Relaxed structures: amorphous SiO2/HfO2 with an oxide layer of 50% Al and 50% Li

Each slab has the added oxide between SiO2 below and HfO2 above. Learned potentials melted, quenched and relaxed it. DFT then relaxed only its middle, for up to 12 steps.

A slab (Al4Hf24Li4O104Si24), relaxed in r2SCAN:
160
Lattice="10.5 0 0 0 10.5 0 0 0 28" pbc="T T F"
O 8.869 8.301 5.328
O 10.175 5.834 5.449
O 0.759 0.532 5.586
O 0.396 3.266 5.631
O 6.502 7.397 5.575
O 6.655 10.052 5.578
O 6.299 2.237 5.715
O 8.28 4 5.73
O 0.887 8.255 5.89
Si 10.03 7.358 6.016
Si 7.415 8.677 5.973
Si 9.808 4.388 6.124
O 5.803 4.938 6.127
Si 6.811 3.659 6.321
Si 0.844 1.93 6.436
Si 6.358 0.833 6.559
Si 0.954 9.727 6.571
Si 6.037 6.415 6.771
O 2.39 1.992 6.999
O 2.43 9.941 7.239
O 4.859 0.7 7.275
O 4.779 7.23 7.412
O 7.738 0.859 7.458
O 10.222 1.77 7.636
O 9.678 7.114 7.579
O 7.6 8.695 7.615
O 10.159 9.803 7.593
Si 3.263 0.778 7.71
O 9.866 4.404 7.739
O 6.827 3.411 7.918
O 7.197 6.24 7.929
Si 9.21 0.554 8.105
Si 8.287 7.394 8.347
O 2.878 5.903 8.48
O 4.265 3.652 8.737
Si 3.914 7.117 8.756
Si 5.821 3.392 9.213
O 1.521 3.867 9.232
O 3.223 0.859 9.279
Si 10.42 4.247 9.261
Si 2.99 4.503 9.312
O 3.123 8.394 9.337
O 9.136 0.521 9.686
O 8.597 7.574 9.907
O 4.963 6.815 10.031
O 5.864 2 10.069
O 9.572 3.117 10.058
O 10.268 5.597 10.152
O 6.123 4.532 10.329
O 0.73 8.027 10.304
O 1.011 1.569 10.541
Si 9.896 1.616 10.609
Si 2.451 0.936 10.683
Si 9.965 7.1 10.674
Si 2.234 8.44 10.733
O 3.484 4.853 10.854
Si 5.019 5.5 11.039
O 2.255 9.964 11.283
Si 5.144 1.417 11.398
O 3.547 1.78 11.528
Li 4.873 8.364 11.483
O 5.386 10.3 11.604
O 2.941 7.615 11.895
O 9.396 1.22 12.052
O 9.699 7.238 12.249
O 5.322 5.808 12.556
Li 2.517 5.886 12.605
O 5.71 1.836 12.887
O 0.381 3.606 13.242
Al 5.651 0.033 13.37
Al 9.77 2.173 13.387
Li 3.21 8.497 13.648
O 8.317 3.051 13.787
Si 9.976 7.363 13.852
Li 9.371 4.66 13.97
O 0.949 6.654 14.056
O 4.888 9.151 14.057
Al 5.1 5.707 14.346
O 3.371 6.097 14.381
O 8.877 6.385 14.525
O 9.955 8.816 14.518
Hf 6.789 2.47 14.721
O 6.573 0.395 14.807
O 0.253 1.67 14.759
Si 0.893 3.175 14.75
O 5.738 4.146 14.977
O 2.411 3.451 15.127
O 6.073 6.977 15.08
Si 2.128 6.739 15.196
O 2.445 8.296 15.498
O 10.421 4.106 15.726
Al 7.673 6.703 15.754
Hf 5.881 9.054 15.864
O 7.77 8.366 16.304
Hf 9.678 9.393 16.449
O 7.574 2.825 16.579
O 1.732 5.954 16.562
O 4.461 0.052 16.736
O 8.39 0.329 16.703
O 4.436 5.4 16.877
O 7.733 5.352 16.856
O 1.032 10.327 16.945
Hf 2.785 4.077 16.989
O 4.342 2.839 17.244
Hf 2.861 9.366 17.204
Hf 9.283 4.078 17.288
O 4.788 8.155 17.295
Hf 6.028 4.126 17.365
O 10.294 7.838 17.513
O 1.581 2.843 17.86
Hf 7.932 1.199 18.395
O 9.556 2.459 18.39
Hf 0.776 1.174 18.48
Hf 4.703 1.231 18.454
Hf 0.943 6.622 18.467
Hf 4.337 6.599 18.491
O 2.582 7.905 18.549
O 6.311 2.557 18.699
O 10.019 5.197 18.749
O 2.773 0.268 18.845
O 2.704 5.283 18.873
O 5.943 5.357 18.927
O 6.241 10.498 18.866
O 9.645 10.476 18.948
O 0.946 1.228 20.566
O 4.449 1.223 20.565
O 7.954 1.227 20.57
O 0.949 6.479 20.578
O 4.451 6.474 20.575
O 7.957 6.476 20.574
O 4.449 3.947 20.764
O 0.953 3.951 20.774
O 7.954 3.95 20.769
O 0.953 9.198 20.766
O 4.454 9.196 20.76
O 7.957 9.199 20.763
Hf 2.704 10.313 21.046
Hf 6.205 10.314 21.049
Hf 2.702 5.065 21.061
Hf 6.202 5.064 21.055
Hf 9.703 5.068 21.062
Hf 9.705 10.318 21.052
Hf 0.951 2.476 22.156
Hf 4.45 2.476 22.151
Hf 7.952 2.478 22.156
Hf 0.954 7.732 22.161
Hf 4.455 7.73 22.155
Hf 7.956 7.73 22.156
O 2.699 1.183 22.517
O 6.201 1.183 22.522
O 9.701 1.185 22.526
O 2.704 6.437 22.532
O 6.207 6.434 22.526
O 9.703 6.438 22.536
O 2.703 3.624 22.588
O 6.198 3.625 22.579
O 9.701 3.627 22.588
O 2.707 8.879 22.579
O 6.205 8.877 22.577
O 9.705 8.881 22.584

A slab (Al4Hf24Li4O104Si24), relaxed in r2SCAN:
160
Lattice="10.5 0 0 0 10.5 0 0 0 28" pbc="T T F"
O 4.819 0.511 5.268
O 2.461 5.691 5.432
O 5.513 8.206 5.42
O 1.726 8.403 5.535
O 7.354 10.024 5.536
O 10.147 10.12 5.508
O 2.208 0.648 5.596
O 3.628 3.132 5.622
O 5.112 5.533 5.608
O 7.657 6.452 5.573
O 10.402 6.494 5.802
Si 3.611 1.467 5.944
Si 5.764 9.775 5.863
Si 3.704 4.766 6.034
Si 6.106 6.777 6.012
Si 1.202 9.896 6.015
Si 1.471 6.856 6.069
Si 8.765 9.824 6.353
Si 8.962 6.721 6.544
O 8.879 8.307 6.949
O 8.666 0.412 7.542
O 3.866 1.414 7.545
O 5.441 9.821 7.47
O 6.324 6.992 7.617
O 1.096 9.805 7.619
O 8.414 3.063 7.69
O 3.632 4.993 7.655
O 1.766 6.825 7.678
O 8.94 5.704 7.823
Si 7.987 1.631 8.339
Si 5.03 0.634 8.362
O 6.371 1.542 8.412
Si 3.048 6.274 8.5
Si 8.961 4.293 8.62
O 4.09 7.516 8.698
O 0.04 3.918 8.981
Si 5.671 7.298 9.041
O 0.882 1.379 9.051
Si 1.023 10.231 9.145
O 6.366 8.584 9.742
Si 0.951 2.839 9.751
O 4.536 0.464 9.898
O 8.481 1.594 9.896
O 2.349 9.691 9.892
O 2.442 6.006 9.969
O 5.917 6.01 10.038
O 10.313 9.495 9.952
O 2.371 3.519 10.099
O 8.338 4.174 10.135
Si 3.267 0.121 10.868
Si 8.726 2.801 10.952
Si 2.676 4.833 11.045
O 2.23 1.32 11.246
O 10.449 2.66 11.161
Si 6.783 8.664 11.315
O 8.409 8.42 11.417
Si 9.883 9.086 11.469
O 4.143 5.151 11.667
Si 5.56 5.966 11.652
O 5.794 7.555 12.033
Al 0.767 1.382 12.124
O 6.572 10.057 12.054
O 10.093 0.034 12.29
O 1.639 4.677 12.277
O 0.317 8.037 12.297
O 3.618 10.035 12.321
O 8.134 2.646 12.382
O 6.427 5.255 12.809
Al 2.837 0.005 13.804
O 1.357 1.287 13.752
O 2.12 6.688 13.774
Si 0.974 7.807 13.796
Si 1.886 5.058 13.868
Hf 6.898 10.293 13.979
Al 7.758 2.723 14.081
O 1.588 9.287 14.189
O 6.371 1.642 14.322
O 3.187 4.247 14.364
Si 6.769 5.527 14.416
O 8.683 9.421 14.441
Hf 10.337 0.085 14.573
O 7.482 6.966 14.658
O 9.117 1.715 14.8
O 7.683 4.272 14.794
Li 2.421 2.462 14.929
O 0.653 4.717 14.853
O 10.39 7.53 14.948
O 5.46 9.532 14.914
O 3.545 0.884 15.089
O 5.416 5.724 15.329
Li 5.517 7.704 15.401
Al 8.746 7.884 15.393
Hf 5.175 0.904 16.179
Hf 3.971 4.564 16.241
O 0.181 0.091 16.46
O 7.269 0.402 16.472
O 5.304 2.922 16.468
O 2.333 3.264 16.612
O 2.54 5.846 16.841
Hf 9.049 1.753 16.94
Hf 0.75 4.815 16.898
O 8.442 8.267 17.087
O 7.713 2.962 17.516
O 10.496 2.977 17.47
O 5.239 9.705 17.634
O 9.548 5.611 17.717
O 3.945 1.418 18.04
O 2.295 9.162 18.046
Hf 7.26 9.935 18.279
O 4.112 4.13 18.385
Hf 0.436 9.937 18.367
O 9.111 0.396 18.453
Hf 2.404 2.853 18.535
Hf 5.948 3.082 18.475
Li 8.67 4.035 18.684
Li 3.015 5.78 18.822
Hf 8.77 7.07 18.753
Hf 3.724 10.142 18.821
O 1.487 4.578 19.031
O 1.544 1.013 19.115
O 6.431 1.133 19.139
O 10.353 8.183 19.113
O 6.806 4.691 19.177
O 6.995 8.125 19.159
O 2.825 2.905 20.732
O 8.078 2.905 20.749
O 2.821 6.403 20.731
O 8.073 6.408 20.749
O 2.826 9.918 20.733
O 8.082 9.915 20.75
O 0.295 2.905 20.936
O 5.552 2.907 20.942
O 0.293 6.404 20.932
O 5.547 6.409 20.935
O 0.298 9.907 20.937
O 5.553 9.91 20.941
Hf 1.413 1.157 21.218
Hf 6.667 1.158 21.235
Hf 1.409 4.655 21.215
Hf 6.663 4.657 21.231
Hf 1.408 8.156 21.214
Hf 6.662 8.158 21.232
Hf 4.072 2.906 22.322
Hf 9.33 2.902 22.332
Hf 4.071 6.406 22.32
Hf 9.327 6.403 22.331
Hf 4.075 9.91 22.32
Hf 9.332 9.905 22.332
O 2.782 1.162 22.693
O 8.036 1.157 22.711
O 2.778 4.658 22.689
O 5.218 4.66 22.749
O 8.032 4.656 22.705
O 10.475 4.654 22.75
O 2.779 8.159 22.683
O 8.032 8.157 22.706
O 10.475 8.151 22.747
O 5.222 1.157 22.754
O 10.479 1.154 22.752
O 5.217 8.157 22.751

A slab (Al4Hf24Li4O104Si24), relaxed in r2SCAN:
160
Lattice="10.5 0 0 0 10.5 0 0 0 28" pbc="T T F"
O 3.666 2.724 5.346
O 3.032 5.545 5.269
O 1.016 7.548 5.304
O 10.329 9.98 5.495
O 8.821 7.913 5.571
O 4.324 0.111 5.731
O 6.169 8.656 5.694
O 1.853 0.997 5.877
O 6.963 6.157 5.934
O 3.54 8.05 5.932
O 9.912 2.078 5.991
Si 3.625 4.202 6.036
Si 2.386 6.914 5.951
Si 10.304 8.427 5.973
Si 3.38 1.358 6.198
Si 7.364 7.682 6.238
Si 0.332 0.782 6.313
Si 4.714 9.126 6.276
O 7.902 3.769 6.423
O 5.187 4.408 6.403
O 10.488 4.592 6.715
Si 6.7 4.818 6.78
Si 9.413 3.357 6.858
O 2.556 3.998 7.259
O 1.871 6.428 7.435
O 10.494 8.426 7.603
Si 1.29 4.928 7.671
O 3.558 1.579 7.805
O 7.48 7.823 7.837
O 0.295 0.471 7.916
O 4.841 9.188 7.877
O 9.469 2.91 8.419
O 6.757 5.049 8.392
Si 10.331 9.633 8.692
O 4.723 3.605 9.019
O 4.739 6.495 8.992
O 8.74 9.697 9.107
Si 3.901 2.229 9.238
O 0.628 4.78 9.167
Si 4.889 8.148 9.154
Si 5.446 5.027 9.313
Si 7.794 8.392 9.327
O 2.407 2.526 9.73
Si 9.925 3.785 9.719
O 6.277 8.524 9.925
O 0.728 9.507 10.014
O 3.634 8.516 10.109
O 4.782 1.37 10.296
O 8.604 7.47 10.395
O 8.637 4.467 10.458
O 5.979 4.997 10.848
O 0.063 2.844 10.852
Si 1.614 2.468 11.117
Si 7.456 4.673 11.549
Si 0.821 10.071 11.54
O 6.944 0.501 11.698
Si 5.386 0.853 11.746
O 1.637 0.96 11.667
Si 3.515 8.832 11.673
Si 8.556 7.346 12.038
O 2.362 3.446 12.114
O 4.461 10.045 12.111
O 1.966 9.06 12.203
O 9.905 10.206 12.213
O 7.613 6.059 12.38
Li 5.17 6.212 12.43
O 10.041 6.953 12.599
O 7.27 3.557 12.674
O 3.89 7.64 12.708
Al 8.206 10.267 12.684
O 7.853 8.561 12.759
O 5.052 1.836 13.007
O 4.559 4.888 13.65
O 0.75 4.842 13.913
Hf 2.685 3.926 13.98
Si 0.145 6.371 13.991
Hf 5.896 3.306 14.114
O 8.173 0.415 14.286
Hf 2.961 8.353 14.415
O 1.296 7.388 14.51
O 2.616 10.318 14.85
Li 4.286 0.892 15.015
O 9.525 5.991 15.103
O 1.438 2.844 15.25
O 4.039 2.85 15.252
O 4.421 7.476 15.41
O 6.226 4.831 15.527
Al 4.62 5.696 15.454
O 7.008 2.317 15.616
O 2.869 5.181 15.556
Si 8.192 1.142 15.691
Li 7.737 6.068 15.669
Hf 10.176 4.095 15.755
Hf 1.3 0.876 15.902
O 9.665 1.918 15.916
O 0.639 9.747 16.739
O 4.835 10.371 16.702
O 7.88 0.038 16.877
Hf 3.01 3.688 17.024
O 8.46 4.606 16.955
O 0.91 4.47 17.211
O 7.494 7.374 17.192
Hf 6.3 9.018 17.235
O 4.519 5.172 17.264
O 2.396 1.622 17.409
Hf 6.556 3.555 17.44
O 4.707 2.617 17.941
Hf 4.138 0.7 18.348
O 7.652 2.221 18.299
O 2.131 7.198 18.349
O 5.046 7.989 18.288
Hf 8.332 6.026 18.448
O 10.131 7.174 18.425
Hf 0.766 8.915 18.464
Hf 3.973 6.467 18.648
Al 8.027 0.567 18.732
Al 0.903 5.819 18.707
Li 0.477 3.158 18.943
O 6.563 4.937 18.933
O 6.382 10.173 18.94
O 2.563 4.721 18.995
O 2.629 9.926 18.985
O 9.589 10.062 19.03
O 9.899 4.764 19.127
O 0.96 0.816 20.649
O 4.467 0.818 20.643
O 0.957 6.063 20.649
O 4.466 6.063 20.645
O 7.962 6.062 20.649
O 7.97 0.812 20.652
O 0.961 3.538 20.837
O 4.464 3.541 20.838
O 7.961 3.534 20.838
O 0.965 8.791 20.84
O 4.469 8.793 20.828
O 7.971 8.788 20.84
Hf 2.711 4.659 21.13
Hf 6.215 4.659 21.132
Hf 9.71 4.657 21.13
Hf 2.718 9.91 21.127
Hf 6.221 9.91 21.127
Hf 9.718 9.911 21.138
Hf 0.963 2.074 22.229
Hf 4.465 2.075 22.227
Hf 7.963 2.074 22.233
Hf 0.962 7.325 22.229
Hf 4.465 7.328 22.222
Hf 7.964 7.323 22.23
O 2.719 0.786 22.594
O 6.215 0.787 22.596
O 9.718 0.785 22.609
O 2.712 6.038 22.595
O 6.215 6.037 22.601
O 9.712 6.034 22.601
O 2.712 3.227 22.657
O 6.213 3.228 22.662
O 9.711 3.226 22.658
O 2.718 8.477 22.652
O 6.213 8.478 22.652
O 9.715 8.475 22.665

A slab (Al4Hf24Li4O104Si24), relaxed in r2SCAN:
160
Lattice="10.5 0 0 0 10.5 0 0 0 28" pbc="T T F"
O 9.397 2.346 5.239
O 8.346 4.826 5.246
O 0.727 4.237 5.273
Si 9.644 3.925 5.641
O 1.41 1.772 5.709
O 10.32 10.194 5.73
O 3.377 3.662 5.916
O 6.551 6.678 5.853
Si 10.37 1.303 6.025
Si 1.814 3.294 6.119
O 2.364 9.515 6.234
Si 7.235 5.285 6.363
O 6.019 4.172 6.508
O 4.699 8.564 6.458
Si 0.819 9.331 6.685
O 4.219 6.012 6.777
Si 5.361 7.169 6.845
Si 4.443 4.417 6.9
O 0.429 7.787 7.013
O 9.6 4.135 7.228
Si 3.451 9.07 7.362
O 9.992 1.498 7.607
O 1.483 3.366 7.717
O 7.773 5.666 7.872
O 2.749 7.837 8.2
O 0.869 9.965 8.185
Si 0.24 4.218 8.346
O 4.112 3.984 8.425
Si 1.226 7.245 8.362
O 5.928 7.349 8.372
O 4.053 10.207 8.365
O 0.948 5.666 8.458
Si 10.428 0.563 8.86
O 5.314 1.903 9.138
Si 6.798 6.128 9.056
Si 5.042 0.342 9.522
Si 5.106 3.456 9.573
O 6.157 4.723 9.617
O 9.168 10.433 9.648
O 9.984 3.863 9.704
O 6.595 10.353 9.709
O 0.641 7.803 9.775
O 0.807 1.442 9.908
O 7.681 6.797 10.198
O 7.947 2.163 10.353
Si 7.882 0.513 10.464
Si 8.998 3.296 10.862
O 4.349 10.493 10.966
O 4.579 3.251 11.071
O 1.979 3.474 11.309
Si 0.993 2.166 11.359
Si 0.503 7.684 11.369
O 8.269 4.543 11.548
Si 8.198 6.15 11.58
O 9.671 6.832 11.775
O 10.026 2.634 11.913
O 4.394 7.962 11.89
O 7.951 0.092 12.031
Si 3.407 3.75 12.035
O 1.837 7.03 11.994
O 0.286 9.112 12.092
O 3.72 5.332 12.209
Si 4.433 9.58 12.322
O 1.57 1.186 12.431
Li 8.773 8.782 12.395
Si 3.356 6.867 12.489
O 7.15 6.592 12.693
Al 1.387 10.128 13.03
O 3.057 9.643 13.202
O 5.663 9.96 13.298
O 3.525 2.954 13.44
Al 7.079 0.538 13.564
O 6.728 2.22 13.919
O 3.412 7.027 14.145
O 8.795 7.989 14.275
O 0.639 10.11 14.627
Hf 7.308 6.708 14.666
Li 3.287 8.767 14.812
O 8.223 0.075 14.899
O 5.367 5.44 14.864
Al 9.541 9.379 14.941
Si 3.115 3.05 15.013
O 2.713 4.667 15.134
O 8.062 4.993 15.136
Si 3.833 5.861 15.217
Hf 6.396 3.502 15.344
O 1.918 2.089 15.526
Li 0.079 2.805 15.528
O 4.458 2.906 15.933
O 2.429 8.941 16.364
Hf 1.343 0.167 16.582
O 7.141 7.209 16.646
O 7.084 2.098 16.72
O 3.65 6.481 16.716
O 9.853 9.445 16.672
O 10.109 1.422 16.837
O 10.12 4.088 16.892
Li 1.007 5.37 16.898
O 6.375 9.931 16.993
Hf 8.219 0.348 17.078
O 10.142 6.754 17.091
O 6.646 4.562 17.192
O 3.322 0.658 17.258
Hf 8.568 5.427 17.299
Al 4.937 0.097 17.689
O 2.235 4.034 17.887
Hf 2.815 8.356 18.23
Hf 3.255 2.405 18.368
Hf 10.117 2.748 18.389
Hf 6.584 8.126 18.352
Hf 9.944 8.216 18.373
Hf 6.721 3.078 18.504
Hf 3.584 5.411 18.45
O 4.659 9.1 18.532
O 1.185 9.43 18.513
O 8.255 9.343 18.568
O 5.181 1.408 18.844
O 8.439 1.525 18.849
O 4.737 3.839 18.765
O 8.523 4.06 18.837
O 1.408 1.673 18.869
O 1.876 6.644 18.856
O 8.342 6.804 18.925
O 5.084 6.658 18.969
O 3.238 2.701 20.548
O 6.738 2.703 20.549
O 10.232 2.705 20.551
O 3.237 7.953 20.56
O 6.738 7.955 20.562
O 10.23 7.957 20.563
O 3.239 0.174 20.746
O 6.74 0.175 20.749
O 10.239 0.177 20.749
O 3.24 5.428 20.752
O 6.741 5.428 20.754
O 10.24 5.43 20.756
Hf 1.489 1.29 21.032
Hf 4.991 1.289 21.032
Hf 8.489 1.293 21.034
Hf 1.489 6.543 21.046
Hf 4.991 6.541 21.045
Hf 8.489 6.546 21.049
Hf 3.24 3.952 22.135
Hf 6.741 3.952 22.137
Hf 10.24 3.954 22.138
Hf 3.239 9.208 22.141
Hf 6.739 9.207 22.143
Hf 10.238 9.209 22.144
O 1.488 2.66 22.503
O 4.989 2.659 22.504
O 8.488 2.66 22.509
O 1.486 7.913 22.516
O 4.988 7.912 22.517
O 8.486 7.913 22.524
O 1.493 5.1 22.569
O 4.99 5.099 22.567
O 8.491 5.101 22.57
O 1.49 10.355 22.563
O 4.988 10.355 22.564
O 8.489 10.357 22.566

A slab (Al4Hf24Li4O104Si24), relaxed in r2SCAN:
160
Lattice="10.5 0 0 0 10.5 0 0 0 28" pbc="T T F"
O 9.19 0.723 5.191
O 6.332 1.3 5.17
O 3.861 0.31 5.333
O 1.359 10.039 5.417
O 3.289 8.157 5.597
O 3.444 5.372 5.75
Si 7.74 1.018 5.944
Si 4.929 1.329 6.024
Si 2.856 9.693 5.979
Si 10.483 0.13 6.062
O 4.402 2.863 6.104
Si 3.821 6.833 6.376
O 5.456 6.79 6.393
O 1.947 3.514 6.749
Si 3.469 4.04 6.699
O 7.414 4.981 6.663
O 7.447 10.14 6.726
O 8.003 7.577 6.759
O 0.426 1.409 6.932
O 7.867 2.301 6.931
O 9.841 3.925 6.897
O 9.927 9.384 6.935
Si 6.879 6.454 7.088
Si 0.567 2.962 7.323
Si 8.284 3.799 7.359
Si 8.409 9.022 7.364
O 5.157 0.792 7.557
O 3.045 9.826 7.61
O 3.082 6.84 7.854
O 3.98 4.497 8.204
O 5.314 8.679 8.377
Si 4.472 10.071 8.383
O 6.716 6.516 8.707
O 0.556 2.949 8.941
O 8.104 3.951 8.951
O 8.279 9.181 8.956
Si 3.496 5.832 9.056
Si 5.774 7.586 9.482
O 2.798 1.829 9.689
O 4.596 6.606 10
O 4.42 10.346 9.963
Si 1.286 2.094 10.07
O 2.316 5.619 10.136
O 0.469 0.651 10.302
Si 8.211 8.624 10.446
Si 8.251 3.365 10.458
O 8.911 7.177 10.572
O 8.789 1.867 10.716
O 6.628 8.259 10.716
Al 3.662 1.03 10.946
O 9.155 4.501 11.147
Si 9.726 0.679 11.349
O 6.847 3.273 11.319
O 8.881 9.764 11.39
O 1.25 2.855 11.491
Si 9.41 6.019 11.558
Si 2.022 6.287 11.596
O 0.435 6.306 11.808
O 2.519 7.785 11.827
O 4.603 2.091 11.972
O 2.543 0.422 12.329
Si 6.095 2.322 12.374
O 4.728 9.289 12.457
Al 3.001 9.195 12.698
O 6.726 0.748 12.751
Al 1.392 1.785 12.827
O 2.512 5.236 12.758
O 10.288 1.014 12.852
O 8.659 6.164 13.018
Li 6.657 6.723 13.269
Si 5.945 9.796 13.274
O 7.066 8.653 13.631
O 6.376 2.914 13.925
Si 1.825 4.642 14.089
O 1.741 2.988 14.177
O 0.367 5.322 14.443
O 2.81 8.903 14.43
Si 9.438 6.107 14.482
O 5.65 5.66 14.69
O 5.547 10.371 14.776
Hf 7.089 1.198 14.91
O 8.76 0.017 15.018
O 9.477 7.639 14.976
Al 8.237 8.822 14.966
O 2.877 5.166 15.257
O 8.564 2.604 15.436
O 8.364 5.317 15.39
Hf 6.883 4.119 15.644
Si 4.36 5.659 15.678
O 1.292 0.493 15.965
Li 2.271 2.256 16.041
Li 5.318 8.881 15.973
Hf 9.958 1.347 16.084
Hf 2.273 9.328 16.17
O 7.213 9.03 16.431
O 6.437 2.019 16.597
O 4.889 4.411 16.648
O 4.286 7.071 16.556
O 0.515 2.895 16.944
O 0.954 8.081 16.908
O 3.716 2.038 17.592
O 3.777 9.659 17.575
O 7.477 4.066 17.671
O 9.009 0.728 17.794
O 7.675 7.008 17.934
Hf 7.468 2.075 18.342
Hf 7.468 8.963 18.321
O 2.788 5.535 18.375
Hf 4.044 3.926 18.456
O 10.067 5.612 18.51
O 6.375 0.286 18.623
Hf 0.449 3.84 18.596
Hf 4.022 7.152 18.595
Hf 0.446 7.375 18.611
Hf 4.433 0.676 18.713
O 5.402 5.536 19.01
Hf 7.387 5.524 18.987
O 5.703 8.282 19.225
O 9.405 8.607 19.18
Li 10.22 0.299 19.334
O 5.653 2.767 19.261
O 9.245 2.985 19.264
O 2.225 3.17 19.298
O 2.274 8.07 19.272
O 0.503 1.586 20.847
O 4 1.587 20.848
O 7.502 1.586 20.848
O 0.504 6.837 20.851
O 4.001 6.836 20.852
O 7.499 6.838 20.852
O 0.501 4.108 21.04
O 4.001 4.109 21.044
O 7.502 4.109 21.042
O 0.501 9.358 21.042
O 4.004 9.361 21.041
O 7.5 9.358 21.045
Hf 2.25 2.99 21.332
Hf 5.751 2.991 21.332
Hf 9.251 2.99 21.332
Hf 2.252 8.241 21.335
Hf 5.75 8.239 21.338
Hf 9.251 8.24 21.336
Hf 0.502 0.325 22.428
Hf 4.003 0.325 22.43
Hf 7.502 0.324 22.431
Hf 0.502 5.574 22.43
Hf 4 5.574 22.433
Hf 7.501 5.574 22.431
O 2.25 1.614 22.805
O 5.752 1.608 22.799
O 9.251 1.61 22.801
O 2.251 6.865 22.808
O 5.748 6.86 22.807
O 9.251 6.861 22.805
O 2.248 4.423 22.859
O 5.752 4.419 22.861
O 9.252 4.421 22.859
O 2.253 9.674 22.858
O 5.75 9.668 22.866
O 9.252 9.671 22.863

A slab (Al4Hf24Li4O104Si24), relaxed in r2SCAN:
160
Lattice="10.5 0 0 0 10.5 0 0 0 28" pbc="T T F"
O 3.067 4.83 5.336
O 4.667 7.1 5.404
O 5.625 4.54 5.455
O 2.52 8.545 5.531
O 5.421 1.825 5.716
O 1.335 2.779 5.745
Si 4.436 5.567 5.85
O 4.965 9.688 5.848
O 0.708 10.421 5.788
O 0.04 7.7 5.865
O 9.241 5.176 5.976
Si 4.02 8.399 6.14
O 3.071 0.876 6.237
O 7.597 3.036 6.215
Si 1.106 8.886 6.248
Si 5.995 3.208 6.32
Si 1.522 1.25 6.351
Si 2.011 4.146 6.377
Si 4.64 0.647 6.482
Si 10.241 6.297 6.643
O 1.077 5.396 6.831
Si 8.636 4.002 6.945
O 4.352 5.691 7.47
O 9.753 3.099 7.686
O 2.792 3.655 7.731
O 5.402 3.393 7.845
O 3.855 8.33 7.77
O 1.115 1.322 7.896
O 1.316 8.785 7.875
O 5.012 0.699 8.066
O 7.817 4.798 8.102
O 9.558 6.74 8.063
Si 4.153 4.334 8.329
Si 10.461 2.067 8.704
Si 2.661 8.774 8.792
Si 8.626 5.834 9.031
O 9.347 0.879 9.134
O 2.908 10.262 9.36
Si 4.188 0.74 9.466
O 3.614 2.204 9.833
O 7.608 6.862 9.772
O 7.447 9.551 9.756
O 4.193 4.698 9.875
O 0.559 2.7 10.001
Si 8.183 0.453 10.149
O 2.751 7.789 10.1
O 9.609 5.139 10.162
O 7.2 1.739 10.382
O 5.34 8.057 10.402
Li 1.006 4.359 10.47
Si 6.971 8.165 10.515
O 4.96 0.309 10.831
Si 3.943 3.426 10.857
Si 3.96 7.848 11.212
Li 1.446 1.847 11.341
O 7.603 4.156 11.41
Si 6.846 2.753 11.635
O 2.592 3.756 11.642
O 8.648 0.09 11.712
O 5.261 3.097 11.689
Si 9.088 4.718 11.685
O 7.339 8.207 12.085
O 4.038 6.607 12.226
O 3.632 9.082 12.272
Si 4.451 10.497 12.344
O 10.047 3.697 12.438
O 9.027 6.104 12.506
O 0.291 1.083 12.791
O 3.338 1.105 12.834
O 0.1 8.905 12.752
Si 9.828 10.302 12.904
O 7.276 2.066 13.004
O 1.234 5.812 13.103
Al 7.349 0.356 13.193
Al 2.376 4.552 13.204
Al 7.671 6.963 13.282
O 5.711 10.334 13.308
O 6.3 5.976 13.536
Al 0.003 2.579 13.684
Si 4.727 6.131 13.658
Hf 0.018 7.2 13.767
O 1.797 3.029 14.005
O 3.901 4.802 13.965
O 8.734 10.345 14.12
Si 2.856 1.746 14.272
Li 2.933 8.377 14.39
O 8.715 7.335 14.655
O 4.45 7.226 14.888
O 1.84 0.79 15.065
O 4.186 2.065 15.134
O 9.537 2.396 15.101
O 1.343 7.591 15.219
Li 8.319 6.971 16.477
O 10.475 5.255 16.59
Hf 8.901 1.571 16.694
O 3.328 5.299 16.715
O 6.847 0.741 16.774
O 6.65 5.867 16.767
Hf 4.854 6.748 16.824
O 3.492 10.474 16.805
O 10.273 10.492 16.768
Hf 4.874 1.524 16.909
Hf 1.52 6.504 16.867
Hf 1.574 1.023 17.025
O 0.181 2.394 17.645
O 3.113 7.63 17.629
O 2.971 2.379 17.673
O 8.28 3.255 17.658
O 5.441 8.469 17.78
O 8.318 8.482 17.8
O 5.362 3.219 17.866
O 0.527 7.664 18.077
Hf 10.145 4.269 18.225
Hf 6.877 4.589 18.249
Hf 3.465 4.187 18.341
Hf 6.924 9.786 18.278
Hf 10.077 9.283 18.356
Hf 3.571 9.352 18.397
O 1.591 5.098 18.745
O 1.643 10.363 18.735
O 5.082 0.336 18.828
O 8.604 0.376 18.846
O 5.013 5.588 18.818
O 8.609 5.499 18.875
O 3.334 4.29 20.47
O 6.834 4.291 20.468
O 10.337 4.292 20.468
O 3.334 9.54 20.468
O 6.835 9.541 20.465
O 10.336 9.542 20.466
O 3.336 1.568 20.662
O 6.835 1.568 20.661
O 10.337 1.569 20.661
O 3.336 6.817 20.665
O 6.837 6.818 20.661
O 10.336 6.819 20.662
Hf 8.586 0.456 20.95
Hf 1.585 0.455 20.951
Hf 5.085 0.455 20.95
Hf 1.585 5.704 20.953
Hf 5.085 5.704 20.953
Hf 8.586 5.705 20.952
Hf 6.836 8.291 22.049
Hf 3.336 3.04 22.052
Hf 6.836 3.04 22.051
Hf 10.337 3.04 22.051
Hf 3.337 8.29 22.052
Hf 10.336 8.292 22.051
O 1.583 4.335 22.428
O 5.085 4.336 22.427
O 8.585 4.334 22.424
O 1.583 9.586 22.425
O 5.086 9.586 22.424
O 8.584 9.585 22.422
O 1.587 1.893 22.476
O 5.086 1.895 22.476
O 8.585 1.893 22.475
O 1.586 7.144 22.477
O 5.087 7.146 22.475
O 8.586 7.144 22.476
